Relaxed structures from a DFT study of interstitial H in amorphous In-Ga oxide (In:Ga = 1:5)

They can include metastable forms and reference structures, such as a clean host or a free molecule. Learned potentials proposed many of the starting structures, and made any amorphous part.

A periodic cell (Ga60HIn12O108, charge +1), relaxed in HSE06:
181
Lattice="12.9771 0 0 0 12.9771 0 0 0 12.9771" pbc="T T T"
O 6.322 3.257 0.028
Ga 2.704 8.317 0.071
Ga 8.357 9.407 0.135
O 12.373 10.088 0.123
O 11.495 2.594 0.214
O 4.079 4.428 0.193
O 11.242 5.352 0.191
Ga 11.406 7.252 0.175
Ga 12.711 4.016 0.532
In 10.857 11.443 0.523
Ga 5.054 5.927 0.58
O 8.41 5.807 0.674
O 2.22 12.6 0.708
O 3.372 6.8 0.877
O 10.008 8.154 0.934
O 5.023 12.214 0.888
O 3.889 1.741 1.09
O 0.755 2.311 1.123
O 9.056 2.94 1.076
Ga 9.748 4.578 1.074
Ga 2.525 5.179 1.202
In 7.319 12.142 1.178
O 7.506 8.237 1.371
Ga 12.066 1.377 1.548
Ga 5.489 2.559 1.51
O 12.667 7.671 1.536
O 1.983 9.29 1.498
O 9.014 10.683 1.538
O 4.773 9.466 1.609
O 6.847 1.243 1.757
Ga 0.063 9.543 1.831
Ga 2.343 2.219 1.966
Ga 8.939 7.058 2.004
O 11.103 12.813 2.087
O 5.652 6.388 2.245
O 12.849 4.73 2.256
Ga 5.975 8.273 2.294
O 2.852 3.921 2.533
O 0.429 11.303 2.529
Ga 1.894 12.31 2.465
H 9.136 2.446 2.606
Ga 3.301 9.663 2.689
Ga 4.899 12.318 2.741
O 9.759 5.427 2.79
O 6.085 3.567 2.929
Ga 0.012 6.487 2.869
O 11.343 10.05 2.972
O 6.54 11.522 3.014
Ga 9.534 9.763 3.106
O 1.904 6.218 3.162
O 3.339 11.422 3.216
O 1.899 0.991 3.342
O 11.847 2.087 3.289
Ga 11.833 11.804 3.519
O 9.018 2.323 3.599
O 9.07 8.029 3.615
Ga 5.886 5.208 3.674
O 4.946 0.814 3.787
In 6.98 1.855 3.859
O 0.723 8.56 4.016
In 12.489 3.88 4.125
O 6.248 8.561 4.062
Ga 2.641 4.771 4.247
O 3.589 8.601 4.158
O 12.284 5.999 4.499
Ga 2.15 7.529 4.484
Ga 10.497 1.643 4.585
O 7.375 5.907 4.551
O 8.833 10.628 4.599
In 9.251 4.861 4.737
O 4.395 5.16 4.745
Ga 7.203 11.487 4.73
Ga 7.685 7.727 4.845
O 10.845 12.818 4.789
O 1.44 3.495 4.873
Ga 1.575 1.628 5.071
O 12.862 11.376 5.111
O 7.494 0.293 5.159
O 10.847 3.45 5.342
Ga -0.001 9.584 5.338
Ga 4.972 9.071 5.415
Ga 4.749 1.052 5.588
O 5.81 2.54 5.562
O 5.854 10.704 5.682
O 2.308 6.243 5.787
O 0.059 1.203 5.982
O 11.516 8.628 6.019
O 2.991 1.253 6.145
O 8.366 3.582 6.093
Ga 11.731 6.788 6.07
Ga 11.861 12.423 6.323
O 8.099 8.51 6.41
O 10.13 5.951 6.458
O 9.891 1.354 6.599
O 5.455 7.665 6.553
O 3.681 9.916 6.599
In 9.326 10.101 6.597
In 4.374 5.944 6.735
Ga 8.225 0.612 6.843
Ga 6.781 3.241 6.929
O 0.893 9.589 6.987
O 5.012 0.003 7.057
Ga 10.045 3.133 7.109
O 10.997 10.984 7.229
Ga 4.799 11.202 7.307
O 8.187 11.829 7.307
O 12.824 6.379 7.474
O 5.783 4.602 7.683
Ga 1.588 6.033 7.673
Ga 0.054 1.639 7.789
Ga 2.501 9.241 7.779
O 3.016 4.778 7.914
Ga 3.314 0.76 7.995
O 7.312 1.779 8.001
O 11.854 3.038 8.035
In 6.859 8.36 8.121
In 12.101 9.461 8.106
O 12.31 12.938 8.079
O 2.647 7.44 8.185
Ga 9.762 6.042 8.304
O 9.224 4.057 8.537
O 8.093 6.686 8.536
O 5.89 10.301 8.507
O 1.726 1.752 8.575
O 4.499 1.985 8.726
O 3.25 12.016 8.664
O 10.744 7.949 8.82
O 8.517 9.718 8.939
Ga 7.435 11.202 8.86
Ga 4.006 3.716 9.053
In 6.711 5.452 9.406
O 5.659 7.278 9.478
O 11.108 5.542 9.578
O 0.321 8.605 9.592
O 2.89 9.483 9.58
Ga 11.883 3.892 9.676
Ga 12.198 7.025 9.779
Ga 11.848 12.419 9.777
In 6.286 1.417 9.86
O 0.932 6.113 9.866
Ga 2.035 7.784 10.081
O 11.681 10.58 10.066
O 7.386 12.502 10.123
O 5.459 4.008 10.236
Ga 8.987 3.542 10.326
Ga 2.876 11.181 10.28
Ga 1.526 2.091 10.413
In 9.883 9.104 10.426
O 12.821 0.964 10.471
O 10.38 0.182 10.686
O 10.667 2.996 10.731
O 2.962 3.53 10.674
O 0.429 3.606 10.661
O 8.202 5.137 10.871
O 7.911 2.231 11.008
O 3.201 6.528 10.959
Ga 4.788 7.477 11.028
Ga 1.829 5.003 11.066
O 1.147 11.256 11.086
Ga 0.039 9.641 11.326
Ga 8.809 12.421 11.286
O 11.581 7.928 11.435
O 2.284 0.865 11.528
O 4.999 1.435 11.551
Ga 11.431 1.53 11.624
O 8.408 8.193 11.627
O 4.046 11.602 11.637
Ga 4.794 3.29 11.828
O 1.395 8.387 11.822
O 9.492 10.734 11.903
Ga 7.895 6.494 12.071
O 4.252 8.89 12.098
O 6.003 6.563 12.155
Ga 1 12.705 12.263
Ga 3.848 0.309 12.616
O 12.24 0.089 12.825
Ga 5.032 10.49 12.822
O 6.87 10.564 12.776
O 8.478 0.304 12.863
O 1.246 4.969 12.868
Ga 7.842 2.128 12.972

A periodic cell (Ga60HIn12O108, charge +1), relaxed in r2SCAN:
181
Lattice="12.9771 0 0 0 12.9771 0 0 0 12.9771" pbc="T T T"
O 6.292 3.337 0.039
Ga 11.442 7.305 0.135
Ga 2.705 8.351 0.091
Ga 8.37 9.412 0.11
O 11.48 2.533 0.231
O 4.02 4.451 0.188
O 11.255 5.376 0.166
O 12.425 10.092 0.171
H 10.05 2.665 0.371
O 9.144 3.098 0.504
Ga 12.713 4.038 0.535
Ga 5.061 5.906 0.587
In 10.877 11.412 0.557
O 8.336 5.846 0.719
O 2.253 12.577 0.728
O 3.4 6.847 0.898
O 10.002 8.167 0.889
O 5.057 12.222 0.924
O 0.804 2.359 1.015
O 3.888 1.765 1.087
Ga 9.739 4.723 1.093
Ga 2.499 5.258 1.225
In 7.353 12.15 1.193
O 7.504 8.29 1.381
Ga 12.202 1.315 1.499
Ga 5.471 2.59 1.528
O 1.985 9.334 1.516
O 9.021 10.695 1.543
O 12.649 7.694 1.556
O 4.79 9.501 1.635
O 6.907 1.317 1.659
Ga 0.075 9.571 1.926
Ga 2.352 2.286 1.956
Ga 8.93 7.121 2.01
O 11.092 12.859 2.086
O 5.669 6.381 2.247
O 12.801 4.711 2.283
Ga 5.967 8.267 2.301
O 2.839 3.983 2.546
Ga 1.919 12.337 2.496
O 0.431 11.363 2.634
Ga 3.308 9.684 2.713
O 9.799 5.482 2.788
Ga 4.949 12.293 2.791
O 6.066 3.585 2.933
Ga 12.916 6.467 2.859
O 11.324 10.112 2.955
O 1.847 6.276 3.147
Ga 9.516 9.793 3.134
O 6.622 11.564 3.067
O 11.949 2.143 3.17
O 1.897 1.05 3.32
O 3.36 11.444 3.268
O 8.992 2.653 3.556
O 9.079 8.043 3.63
Ga 11.772 11.881 3.57
O 5.013 0.854 3.748
Ga 5.861 5.214 3.699
In 7.081 1.91 3.843
O 0.688 8.705 4.009
O 6.254 8.49 4.078
Ga 10.446 1.745 4.192
In 12.504 3.898 4.214
O 3.576 8.578 4.153
Ga 2.618 4.845 4.266
O 12.293 6.043 4.547
Ga 2.065 7.59 4.49
O 7.394 5.816 4.573
O 8.883 10.634 4.649
O 10.689 0.024 4.733
In 9.197 4.613 4.661
O 4.372 5.217 4.766
Ga 7.267 11.523 4.829
O 1.465 3.538 4.905
Ga 7.7 7.639 4.852
Ga 1.574 1.66 5.07
O 7.593 0.354 5.165
O 12.596 11.477 5.222
Ga 12.893 9.695 5.342
O 10.872 3.286 5.369
Ga 4.974 9.055 5.402
O 5.822 2.583 5.543
Ga 4.773 1.085 5.554
O 5.825 10.713 5.632
O 2.232 6.27 5.775
O 0.036 1.313 5.961
O 11.407 8.719 5.996
O 3.003 1.26 6.12
Ga 11.631 6.862 6.083
O 8.431 3.406 6.201
O 10.105 5.876 6.418
O 8.101 8.425 6.412
Ga 11.518 12.643 6.412
O 5.458 7.663 6.56
O 3.663 9.915 6.564
In 9.398 9.957 6.617
In 4.34 5.971 6.779
Ga 8.266 0.552 6.902
O 5.015 0.009 7.022
Ga 6.78 3.185 6.966
O 0.882 9.622 6.954
O 10.022 1.081 7.08
Ga 10.112 2.94 7.16
O 8.062 11.726 7.183
Ga 4.799 11.198 7.271
O 10.856 11.114 7.371
O 12.785 6.52 7.496
O 5.769 4.572 7.694
Ga 1.551 6.039 7.692
Ga 0.121 1.652 7.776
Ga 2.496 9.24 7.759
O 2.978 4.757 7.897
Ga 3.323 0.752 7.971
O 7.274 1.7 8.014
O 11.909 3.05 8.069
O 2.675 7.43 8.144
In 6.857 8.329 8.127
O 12.445 12.916 8.065
Ga 9.689 5.825 8.24
In 12.146 9.656 8.154
O 5.851 10.276 8.497
O 1.773 1.783 8.589
O 9.248 3.945 8.575
O 8.108 6.631 8.556
O 4.492 1.976 8.732
O 10.798 8.096 8.749
O 3.273 12.009 8.657
Ga 7.418 11.162 8.813
O 8.493 9.675 8.929
Ga 3.991 3.711 9.042
In 6.694 5.422 9.433
O 11.094 5.57 9.524
Ga 12.224 7.053 9.529
O 5.639 7.255 9.473
O 0.384 8.623 9.557
O 2.944 9.464 9.563
Ga 11.882 3.916 9.71
Ga 11.869 12.444 9.736
In 6.247 1.341 9.841
O 0.95 6.078 9.781
Ga 2.056 7.788 10.074
O 11.734 10.622 10.107
O 7.413 12.455 10.092
O 5.419 4.013 10.252
Ga 2.928 11.161 10.277
Ga 1.542 2.092 10.437
Ga 8.974 3.493 10.381
In 9.895 9.068 10.407
O 12.86 0.963 10.469
O 10.401 0.173 10.68
O 2.948 3.523 10.69
O 0.411 3.609 10.735
O 10.678 2.993 10.771
O 8.202 5.099 10.904
O 3.199 6.513 10.944
O 7.85 2.182 10.973
Ga 4.783 7.481 11.034
Ga 1.819 5.018 11.073
O 1.212 11.203 11.107
Ga 0.042 9.604 11.347
Ga 8.828 12.38 11.267
O 11.619 7.978 11.395
O 2.32 0.843 11.527
O 5.043 1.431 11.603
Ga 11.466 1.494 11.593
O 8.385 8.18 11.604
O 4.093 11.612 11.641
Ga 4.753 3.298 11.838
O 1.403 8.35 11.831
O 9.517 10.703 11.899
Ga 7.883 6.486 12.067
O 4.258 8.903 12.105
O 5.994 6.555 12.151
Ga 1.056 12.652 12.259
Ga 3.871 0.305 12.645
O 12.307 0.077 12.843
O 8.517 0.302 12.838
Ga 5.057 10.496 12.837
O 6.893 10.584 12.757
Ga 7.689 2.065 12.895
O 1.217 5.054 12.881

A periodic cell (Ga60HIn12O108, charge +1), relaxed in HSE06:
181
Lattice="12.9771 0 0 0 12.9771 0 0 0 12.9771" pbc="T T T"
O 6.295 3.295 0.039
Ga 2.69 8.345 0.101
Ga 8.372 9.409 0.13
O 11.487 2.559 0.221
O 4.051 4.451 0.159
O 11.248 5.409 0.192
Ga 11.427 7.343 0.168
O 12.446 10.145 0.203
H 10.059 2.686 0.368
O 9.152 3.1 0.511
Ga 12.703 4.059 0.545
Ga 5.052 5.927 0.585
In 10.874 11.42 0.561
O 8.333 5.857 0.709
O 2.237 12.599 0.747
O 3.372 6.82 0.887
O 9.988 8.181 0.942
O 5.055 12.222 0.926
O 0.796 2.368 1.028
O 3.889 1.767 1.083
Ga 9.73 4.738 1.088
Ga 2.518 5.199 1.132
In 7.348 12.137 1.192
O 7.497 8.292 1.401
Ga 12.199 1.332 1.486
Ga 5.484 2.558 1.529
O 1.987 9.322 1.535
O 9.024 10.703 1.549
O 12.643 7.718 1.584
O 4.783 9.491 1.648
O 6.917 1.297 1.675
Ga 0.077 9.59 1.936
Ga 2.349 2.274 1.951
Ga 8.912 7.115 2.025
O 11.132 12.854 2.077
O 5.661 6.382 2.243
O 12.823 4.738 2.278
Ga 5.965 8.27 2.319
O 2.817 3.99 2.504
Ga 1.923 12.341 2.513
Ga 3.305 9.682 2.728
O 0.451 11.353 2.677
O 9.757 5.468 2.79
Ga 4.953 12.289 2.789
O 6.065 3.563 2.93
Ga 12.953 6.488 2.871
O 11.325 10.122 2.958
O 11.922 2.176 3.143
Ga 9.525 9.781 3.129
O 6.62 11.559 3.063
O 1.856 6.301 3.194
O 1.905 1.057 3.327
O 3.367 11.444 3.26
O 8.975 2.639 3.585
O 9.067 8.041 3.64
Ga 11.78 11.879 3.576
Ga 5.872 5.199 3.675
O 5.018 0.843 3.753
In 7.08 1.884 3.844
O 6.244 8.464 4.096
O 0.699 8.701 4.07
Ga 10.452 1.754 4.189
In 12.502 3.909 4.193
Ga 2.619 4.852 4.224
O 3.576 8.594 4.175
O 12.283 6.039 4.534
Ga 2.08 7.597 4.532
O 7.389 5.807 4.568
O 8.881 10.619 4.645
O 10.705 0.036 4.719
In 9.187 4.598 4.658
O 4.377 5.182 4.732
Ga 7.265 11.5 4.821
O 1.463 3.552 4.867
Ga 7.697 7.63 4.861
Ga 1.589 1.682 5.074
O 7.583 0.327 5.169
O 12.578 11.474 5.235
O 10.879 3.292 5.353
Ga 4.972 9.039 5.425
Ga 12.888 9.7 5.378
O 5.852 2.561 5.544
Ga 4.777 1.086 5.554
O 5.829 10.695 5.634
O 2.283 6.273 5.801
O 0.061 1.318 5.959
O 11.396 8.715 5.982
O 3.019 1.295 6.122
Ga 11.62 6.868 6.055
O 8.45 3.418 6.216
O 10.106 5.875 6.404
O 8.09 8.428 6.418
Ga 11.498 12.634 6.409
O 5.447 7.643 6.579
O 3.666 9.914 6.586
In 9.41 9.933 6.599
In 4.389 5.912 6.729
Ga 8.262 0.522 6.901
Ga 6.803 3.165 6.968
O 0.864 9.668 6.997
O 4.992 12.972 7.009
O 10.011 1.068 7.054
Ga 10.12 2.921 7.146
O 8.074 11.702 7.197
Ga 4.815 11.188 7.271
O 12.816 6.531 7.447
O 10.841 11.104 7.357
O 5.808 4.56 7.682
Ga 1.602 6.055 7.682
Ga 0.123 1.639 7.77
Ga 2.486 9.27 7.781
O 3.028 4.773 7.899
Ga 3.332 0.747 7.97
O 7.276 1.675 8.011
O 11.899 3.029 8.057
In 6.863 8.322 8.134
O 12.415 12.92 8.061
Ga 9.661 5.782 8.211
O 2.65 7.473 8.172
In 12.146 9.713 8.199
O 8.097 6.607 8.529
O 5.868 10.27 8.491
O 1.773 1.765 8.583
O 9.259 3.92 8.576
O 4.508 1.966 8.733
O 10.816 8.137 8.74
O 3.273 12.019 8.677
Ga 7.436 11.14 8.824
Ga 3.992 3.694 9.046
O 8.488 9.649 8.969
Ga 12.261 7.028 9.331
In 6.68 5.429 9.427
O 11.104 5.579 9.462
O 5.67 7.27 9.505
O 0.357 8.602 9.571
O 2.917 9.487 9.584
Ga 11.868 3.915 9.683
O 0.961 6.059 9.717
Ga 11.859 12.47 9.744
In 6.259 1.325 9.841
Ga 2.038 7.802 10.077
O 11.742 10.656 10.113
O 7.424 12.447 10.091
O 5.412 4.025 10.246
Ga 2.907 11.178 10.293
Ga 1.539 2.083 10.426
Ga 8.966 3.499 10.382
In 9.908 9.051 10.426
O 12.847 0.982 10.451
O 10.394 0.199 10.686
O 2.942 3.516 10.672
O 0.412 3.607 10.675
O 10.675 3.021 10.775
O 8.188 5.108 10.889
O 3.179 6.524 10.937
O 7.845 2.188 10.971
Ga 1.802 5.006 11.02
Ga 4.765 7.482 11.037
O 1.2 11.2 11.131
Ga 8.835 12.381 11.27
Ga 0.011 9.586 11.375
O 2.299 0.842 11.538
O 11.587 8.084 11.47
O 5.029 1.425 11.58
Ga 11.472 1.518 11.585
O 8.405 8.178 11.633
O 4.075 11.607 11.662
Ga 4.774 3.286 11.826
O 1.394 8.352 11.84
O 9.523 10.718 11.912
Ga 7.871 6.491 12.061
O 4.249 8.893 12.126
O 5.985 6.566 12.155
Ga 1.046 12.644 12.279
Ga 3.862 0.305 12.642
O 12.297 0.104 12.827
O 8.491 0.295 12.836
O 1.209 5.023 12.832
Ga 5.05 10.49 12.847
O 6.886 10.572 12.779
Ga 7.705 2.056 12.899

A periodic cell (Ga60HIn12O108, charge +1), relaxed in r2SCAN:
181
Lattice="12.9771 0 0 0 12.9771 0 0 0 12.9771" pbc="T T T"
Ga 7.902 2.043 0.042
O 6.429 3.274 0.046
Ga 11.452 7.239 0.116
Ga 2.705 8.335 0.064
Ga 8.336 9.351 0.101
O 12.392 10.002 0.131
O 4.09 4.4 0.222
O 11.29 5.301 0.154
O 11.895 2.378 0.261
Ga 12.817 4.032 0.399
In 10.851 11.367 0.473
Ga 5.06 5.913 0.607
O 1.42 2.74 0.719
O 8.399 5.688 0.734
O 2.24 12.579 0.709
O 3.409 6.832 0.86
O 10.002 8.065 0.872
O 5.057 12.216 0.873
O 9.411 2.774 0.953
Ga 9.822 4.565 1.11
O 4.014 1.675 1.212
Ga 2.499 5.241 1.244
In 7.364 12.097 1.171
O 7.491 8.149 1.325
Ga 5.585 2.574 1.521
O 12.661 7.649 1.519
O 1.984 9.35 1.469
O 8.989 10.591 1.503
O 4.789 9.494 1.611
O 6.988 1.266 1.712
Ga 10.886 1.699 1.681
Ga 0.068 9.546 1.89
Ga 8.961 7.014 2.011
O 10.781 12.853 1.987
Ga 2.558 2.342 2.099
O 12.92 4.6 2.212
O 5.625 6.378 2.281
Ga 5.971 8.258 2.287
O 0.313 11.471 2.398
Ga 1.831 12.406 2.475
O 2.978 4.047 2.626
Ga 3.301 9.727 2.673
Ga 4.894 12.358 2.726
O 9.871 5.409 2.793
Ga 12.948 6.381 2.769
O 6.113 3.584 2.946
O 11.32 10.131 2.922
O 6.538 11.548 3.014
O 1.867 6.271 3.091
Ga 9.527 9.755 3.106
O 3.298 11.498 3.204
O 1.842 1.119 3.318
O 11.626 2.165 3.292
Ga 11.746 11.941 3.433
O 9.09 8.013 3.597
Ga 5.851 5.206 3.723
O 4.995 0.861 3.767
O 8.986 2.583 3.846
In 7.07 1.891 3.874
O 0.737 8.759 3.89
O 3.59 8.619 4.117
O 6.286 8.556 4.051
In 12.44 3.882 4.157
Ga 2.619 4.877 4.324
Ga 2.079 7.61 4.402
O 7.402 5.869 4.517
O 12.316 6.02 4.462
O 8.844 10.641 4.585
Ga 10.367 1.727 4.745
In 9.189 4.659 4.685
Ga 7.217 11.505 4.73
O 4.393 5.212 4.832
Ga 7.712 7.677 4.843
O 10.81 12.9 4.772
O 1.419 3.545 4.872
O 12.845 11.464 5.02
Ga 1.562 1.692 5.115
O 7.515 0.3 5.184
Ga 12.935 9.67 5.272
Ga 4.99 9.077 5.378
O 10.905 3.477 5.512
Ga 4.782 1.079 5.574
O 5.835 2.575 5.577
O 2.22 6.305 5.713
O 5.874 10.708 5.675
O 11.5 8.663 5.939
O 0.037 1.27 6.015
Ga 11.688 6.812 6.028
O 3.008 1.267 6.123
O 8.366 3.7 6.328
Ga 11.871 12.469 6.286
O 8.126 8.474 6.402
O 10.12 5.956 6.458
O 5.489 7.69 6.536
O 3.684 9.936 6.543
In 9.334 10.085 6.591
O 9.881 1.365 6.707
In 4.315 6.043 6.815
Ga 8.205 0.611 6.896
O 0.898 9.605 6.906
O 5.028 0.017 7.041
Ga 6.744 3.249 6.997
Ga 10.046 3.159 7.237
O 11.003 11.011 7.176
Ga 4.807 11.208 7.288
O 8.177 11.819 7.321
O 12.798 6.47 7.468
Ga 1.545 6.014 7.702
Ga 2.503 9.229 7.702
O 5.692 4.594 7.761
Ga 0.038 1.62 7.877
O 2.966 4.751 7.869
Ga 3.326 0.775 7.981
O 7.288 1.771 8.053
O 2.709 7.415 8.085
In 6.874 8.35 8.118
In 12.124 9.501 8.072
O 12.403 12.861 8.055
O 11.849 3.025 8.172
Ga 9.786 6.033 8.302
O 5.869 10.293 8.51
O 1.757 1.787 8.574
O 8.123 6.685 8.587
O 3.267 12.022 8.645
O 4.502 1.986 8.742
O 9.257 4.052 8.685
O 10.763 7.963 8.764
O 8.51 9.703 8.925
Ga 7.418 11.19 8.873
Ga 4.048 3.745 9.021
In 6.752 5.432 9.445
O 5.656 7.255 9.463
O 0.382 8.597 9.521
O 2.947 9.46 9.507
O 11.139 5.554 9.605
Ga 12.254 7.022 9.648
Ga 11.864 3.885 9.815
O 1 6.088 9.767
Ga 11.865 12.409 9.768
In 6.269 1.405 9.899
Ga 2.092 7.796 10.04
O 11.71 10.559 10.043
Ga 2.917 11.143 10.241
O 7.348 12.475 10.156
O 12.8 1.075 10.315
O 5.506 3.958 10.262
Ga 1.525 2.149 10.402
Ga 8.996 3.502 10.44
In 9.888 9.057 10.4
O 10.336 0.225 10.515
O 2.965 3.569 10.642
O 0.416 3.656 10.844
O 10.678 3.023 10.949
O 3.246 6.534 10.913
O 8.201 5.094 10.954
Ga 4.83 7.486 11.038
O 1.201 11.217 11.05
O 7.933 2.152 11.068
Ga 1.881 5.065 11.082
Ga 8.848 12.403 11.232
Ga 0.039 9.603 11.309
O 11.633 7.922 11.376
O 4.962 1.45 11.603
Ga 11.486 1.441 11.615
O 8.393 8.135 11.603
O 4.041 11.63 11.623
O 2.152 0.995 11.689
O 1.429 8.375 11.776
O 9.484 10.686 11.843
Ga 4.841 3.308 11.862
Ga 7.903 6.453 12.14
O 4.257 8.912 12.073
O 6.009 6.534 12.17
Ga 0.988 12.588 12.292
O 12.142 12.777 12.478
Ga 3.843 0.307 12.655
O 6.872 10.535 12.748
Ga 5.036 10.498 12.812
O 8.597 0.235 12.867
O 1.236 5.254 12.856
H 1.628 2.132 12.953

A periodic cell (Ga60HIn12O108, charge +1), relaxed in HSE06:
181
Lattice="12.9771 0 0 0 12.9771 0 0 0 12.9771" pbc="T T T"
Ga 7.909 2.035 0.04
O 6.434 3.246 0.051
Ga 11.445 7.244 0.14
Ga 2.694 8.321 0.072
Ga 8.332 9.348 0.118
O 12.384 10.012 0.128
O 4.115 4.401 0.201
O 11.278 5.307 0.187
O 11.898 2.397 0.251
Ga 12.798 4.05 0.426
In 10.854 11.374 0.466
Ga 5.051 5.932 0.612
O 1.426 2.747 0.723
O 8.4 5.697 0.724
O 2.228 12.608 0.704
O 9.417 2.769 0.949
O 3.378 6.798 0.853
O 10.001 8.065 0.898
O 5.054 12.215 0.873
Ga 9.803 4.564 1.122
O 4.021 1.681 1.203
Ga 2.521 5.162 1.158
In 7.358 12.088 1.168
O 7.491 8.154 1.347
Ga 5.599 2.553 1.528
O 12.662 7.656 1.534
O 1.983 9.337 1.482
O 8.99 10.596 1.5
O 4.784 9.484 1.625
O 6.995 1.253 1.726
Ga 10.901 1.696 1.667
Ga 0.065 9.553 1.879
Ga 8.955 7.012 2.019
O 10.798 12.853 1.977
Ga 2.562 2.329 2.095
O 12.938 4.621 2.219
O 5.617 6.383 2.282
Ga 5.972 8.262 2.305
O 0.321 11.461 2.409
Ga 1.832 12.403 2.464
O 2.965 4.045 2.596
Ga 3.297 9.72 2.683
Ga 4.895 12.353 2.722
O 9.825 5.4 2.801
Ga 0.013 6.4 2.787
O 6.112 3.573 2.947
O 11.316 10.134 2.909
O 6.535 11.545 3.006
O 1.881 6.285 3.138
Ga 9.529 9.753 3.099
O 3.297 11.497 3.184
O 1.851 1.114 3.314
O 11.608 2.194 3.276
Ga 11.748 11.932 3.43
O 9.083 8.019 3.6
Ga 5.858 5.201 3.711
O 4.998 0.851 3.765
In 7.07 1.877 3.874
O 8.968 2.586 3.867
O 0.75 8.747 3.93
In 12.438 3.893 4.149
O 6.28 8.539 4.069
O 3.592 8.635 4.137
Ga 2.62 4.883 4.296
Ga 2.097 7.613 4.437
O 7.399 5.869 4.519
O 12.305 6.015 4.452
O 8.839 10.639 4.58
Ga 10.365 1.735 4.734
In 9.179 4.653 4.693
Ga 7.208 11.494 4.719
O 1.418 3.549 4.841
O 4.395 5.186 4.812
Ga 7.718 7.676 4.848
O 10.83 12.915 4.761
O 12.827 11.446 5.019
Ga 1.575 1.703 5.106
O 7.505 0.284 5.181
Ga 12.944 9.662 5.299
Ga 4.989 9.068 5.399
O 10.905 3.477 5.498
Ga 4.784 1.083 5.566
O 5.857 2.559 5.575
O 2.263 6.308 5.741
O 5.868 10.703 5.67
O 0.064 1.256 6.005
Ga 11.699 6.797 6.029
O 11.522 8.645 5.958
O 3.021 1.296 6.118
O 8.37 3.717 6.342
Ga 11.865 12.453 6.277
O 8.113 8.494 6.402
O 10.127 5.956 6.458
O 5.47 7.679 6.56
O 3.686 9.934 6.563
In 9.318 10.099 6.584
O 9.861 1.37 6.683
In 4.329 6.009 6.784
Ga 8.198 0.603 6.887
O 0.89 9.64 6.94
O 5.009 0.011 7.025
Ga 6.753 3.242 6.995
Ga 10.048 3.152 7.225
O 11.001 10.988 7.162
Ga 4.811 11.206 7.286
O 8.185 11.817 7.333
O 12.811 6.447 7.45
Ga 1.56 6.039 7.7
Ga 2.496 9.25 7.723
O 5.705 4.586 7.756
Ga 0.041 1.612 7.854
O 2.988 4.779 7.89
Ga 3.338 0.776 7.973
O 7.282 1.759 8.046
O 12.356 12.878 8.041
O 11.845 3.006 8.149
O 2.683 7.446 8.114
In 6.878 8.345 8.122
In 12.109 9.486 8.079
Ga 9.786 6.022 8.295
O 5.881 10.293 8.496
O 1.754 1.762 8.562
O 8.119 6.668 8.558
O 4.511 1.985 8.746
O 9.281 4.041 8.685
O 3.278 12.034 8.656
O 10.761 7.968 8.793
O 8.504 9.696 8.945
Ga 7.422 11.182 8.877
Ga 4.055 3.743 9.025
In 6.747 5.441 9.435
O 5.692 7.27 9.497
O 0.36 8.608 9.545
O 2.93 9.479 9.524
O 11.143 5.554 9.588
Ga 12.238 7.031 9.693
Ga 11.857 3.881 9.778
O 0.986 6.111 9.772
Ga 11.85 12.415 9.757
In 6.281 1.399 9.896
Ga 2.078 7.808 10.045
O 11.708 10.571 10.042
Ga 2.912 11.159 10.248
O 7.357 12.475 10.15
O 12.808 1.047 10.319
O 5.506 3.975 10.26
Ga 1.531 2.145 10.379
Ga 9.001 3.51 10.437
In 9.886 9.064 10.414
O 10.338 0.227 10.53
O 2.966 3.57 10.626
O 0.426 3.646 10.761
O 10.686 3.024 10.933
O 8.194 5.103 10.936
O 3.235 6.545 10.912
Ga 1.866 5.054 11.039
Ga 4.82 7.484 11.045
O 7.932 2.166 11.062
O 1.201 11.233 11.06
Ga 8.849 12.405 11.234
Ga 0.045 9.622 11.308
O 11.617 7.914 11.399
O 4.967 1.448 11.589
Ga 11.498 1.449 11.605
O 8.411 8.137 11.626
O 4.035 11.628 11.635
O 2.154 1.014 11.686
O 1.425 8.39 11.783
O 9.487 10.697 11.847
Ga 4.869 3.301 11.855
Ga 7.897 6.454 12.133
O 4.252 8.902 12.097
O 6.006 6.548 12.184
Ga 0.982 12.617 12.28
O 12.141 12.801 12.5
Ga 3.843 0.31 12.65
O 1.224 5.219 12.817
Ga 5.029 10.493 12.82
O 6.864 10.527 12.765
O 8.565 0.231 12.861
H 1.638 2.158 12.947
